Computed properties of Ca2HgP2 (I4/mmm)

Ca2HgP2 was derived from Sr2HgP2 (I4/mmm; itself a constructed crystal) by replacing Sr by Ca.

Method
The geometry is from HSE06 (VASP, 520 eV cutoff) under symmetry constraints. Values from r2SCAN (VASP), the machine-learned potential PET-OMat-S and LAK (VASP) follow a separate relaxation.

Computing times, on virtual CPUs of a shared Intel Xeon server
Method | k-points | One run
HSE06 (VASP) | 5×5×5 | 5.7 min on 12 CPUs
r2SCAN (VASP) | 5×5×5 | 91 s on 1 CPU
LAK (VASP) | 5×5×5 | 2 min on 1 CPU
r2SCAN0 (VASP) | 4×4×4 | 2.2 min on 16 CPUs
PET-OMat-S | n/a | under 1 s on 1 CPU
One run is the wall time to compute the 5-atom cell from scratch, at fixed geometry with those k-points, plus any analysis of its bands, orbitals and charges, which differs between methods. Semilocal runs correct the energies, forces and stresses of r2SCAN0 (VASP) for a coarse k-mesh, and a single run's time leaves them out.

Spin-orbit coupling is left out of the properties listed below, though the crystal holds Hg. The formation energy's elemental references include orthorhombic P.

Structure
The crystal is tetragonal (I4/mmm). Its primitive cell in POSCAR format:
Ca2HgP2
1.0
0 -4.1683 0
-4.1683 0 0
2.0841 -2.0841 -7.9177
P Ca Hg
2 2 1
Direct
0.1506 0.8494 0.6987
0.8494 0.1506 0.3013
0.3322 0.6678 0.3356
0.6678 0.3322 0.6644
0 0 0

Ca has 5 P at 2.88 to 2.96 Å.

Stability
At 0 K, PBEsol in the program VASP finds almost no stiffness against one strain, though r2SCAN finds no imaginary vibration at the zone centre.

Properties
Property | HSE06 | r2SCAN | PET-OMat-S | LAK
Band gap (eV) | 0.68 | 0.24 | n/a | 0.48
Formation energy (eV/atom) | −0.883 | −0.940 | −0.813 | −0.843
Volume per atom (Å³) | 27.51 | 27.37 | 27.56 | 27.88
Bulk modulus (GPa) | n/a | n/a | 38 | n/a
Harmonic-mean electron mass (m_e) | n/a | n/a | n/a | 0.668
Harmonic-mean hole mass (m_e) | n/a | n/a | n/a | 0.45

r2SCAN0 typically makes a semiconductor's gap 0.7 eV too wide. The hybrid r2SCAN0 in the program VASP disagrees on the band gap, giving 1.39 eV.